Relaxed point defects in ThCuCsPo3 (Cmcm)

Each is one defect in a periodic cell, named by the atoms that it adds and removes. Nearby atoms may have rearranged, and its site needn't be the most stable one. Unless it was free, the lattice is the bulk crystal's, which may come from another functional.

One Cu vacancy (Cs10Cu9Po30Th10), relaxed in r2SCAN+rVV10:
59
Lattice="0 0 11.8349 -11.295 -8.5284 0 0 -17.0568 11.8349" pbc="T T T"
Po -2.248 -2.163 0.751
Cu -9.059 -9.083 2.959
Po -6.834 -7.428 2.959
Cs -4.529 -4.371 2.959
Po -9.047 -10.692 5.167
Po -4.553 -10.691 5.174
Po -2.248 -2.163 5.167
Th -2.256 -8.552 5.897
Th -6.788 -8.523 5.917
Th 0 -0.002 5.917
Po 0 -6.381 6.648
Po -4.534 -6.376 6.658
Po -9.004 -18.108 8.876
Cu -6.745 -16.497 8.876
Cs -9.035 -12.725 8.876
Cs -4.509 -12.689 8.876
Cs 0 -12.629 8.876
Po -6.797 -9.619 8.876
Po -2.291 -9.58 8.876
Cu -9.049 -7.977 8.876
Cu -4.55 -7.969 8.876
Cu 0 -7.972 8.876
Cs -2.26 -4.197 8.876
Po 0 -1.099 8.876
Po -6.761 -14.904 11.094
Po -2.245 -14.897 11.083
Po -4.534 -6.376 11.094
Po 0 -6.381 11.104
Th -4.507 -17.051 11.836
Th -6.788 -8.523 11.836
Th 0 -0.002 11.835
Th -9.039 -17.08 11.856
Th -2.256 -8.552 11.856
Po 0 -10.696 12.447
Po -6.742 -19.219 12.579
Po -9.047 -10.692 12.586
Po -4.553 -10.691 12.579
Cs -9.082 -21.34 14.794
Cu -6.714 -17.601 14.794
Cu -2.236 -17.611 14.794
Po -8.934 -15.986 14.794
Po -4.461 -15.956 14.794
Po 0 -15.959 14.794
Cs -6.766 -12.899 14.794
Cs -2.213 -12.811 14.794
Cu -4.581 -9.072 14.794
Po -2.361 -7.457 14.794
Cs 0 -4.441 14.794
Po -6.742 -19.219 17.009
Po 0 -10.696 17.14
Th -9.039 -17.08 17.732
Th -4.507 -17.051 17.752
Po -9.05 -23.425 18.504
Po -6.761 -14.904 18.493
Po -2.245 -14.897 18.504
Cs -6.786 -21.217 20.711
Po -4.498 -18.147 20.711
Cu -2.246 -16.505 20.711
Po -9.05 -23.425 22.918
